Relaxed structures: Fm-3m SrS(100) on I4/mmm Rb2HgO2(001)

1 cell of SrS(100) on 1 of Rb2HgO2(001), with [01-1] along [010]; the film is strained by −4.1% and −4.1% in the plane and +1.4% along its normal. The learned potential PET-MAD placed the film on the substrate, for up to three pairs of terminations. DFT then relaxed up to 6 Å on each side of the interface, with the rest of the substrate held and the rest of the film rigid, and the same atoms of each slab alone.

The interface (3 Hg, 6 O, 6 Rb, 6 S and 6 Sr atoms), relaxed in r2SCAN+rVV10:
27
Lattice="4.0872 0 0 0 4.0872 0 0 0 50.4" pbc="T T F"
Rb 2.05 2.052 6.803
O 0.009 0.011 7.304
Hg 0.004 0.006 9.273
O 0 0 11.242
Rb 2.044 2.044 11.644
Rb 0 0 14.003
O 2.044 2.044 14.405
Hg 2.044 2.044 16.389
O 2.044 2.044 18.373
Rb 0 0 18.776
Rb 2.044 2.044 21.134
O 0 0 21.534
Hg 0.001 0.007 23.503
O 0.002 0.012 25.471
Rb 2.045 2.055 25.477
Sr 0.002 0.016 28.356
S 2.046 2.06 28.501
S 0.002 0.017 31.431
Sr 2.046 2.061 31.48
Sr 0.002 0.018 34.502
S 2.046 2.061 34.502
S 0.002 0.018 37.555
Sr 2.046 2.061 37.555
Sr 0.005 0.021 40.613
S 2.05 2.067 40.594
S 0.008 0.022 43.644
Sr 2.051 2.065 43.601

The strained slab of Fm-3m SrS(100) alone (6 S and 6 Sr atoms), relaxed in r2SCAN+rVV10:
12
Lattice="4.0872 0 0 0 4.0872 0 0 0 28.8" pbc="T T F"
Sr 0.006 0.026 6.83
S 2.049 2.07 6.785
S 0.002 0.027 9.835
Sr 2.046 2.069 9.815
Sr 0.002 0.023 12.873
S 2.045 2.067 12.873
S 0.002 0.023 15.926
Sr 2.045 2.067 15.926
Sr 0.005 0.027 18.984
S 2.049 2.072 18.965
S 0.007 0.028 22.015
Sr 2.051 2.071 21.971
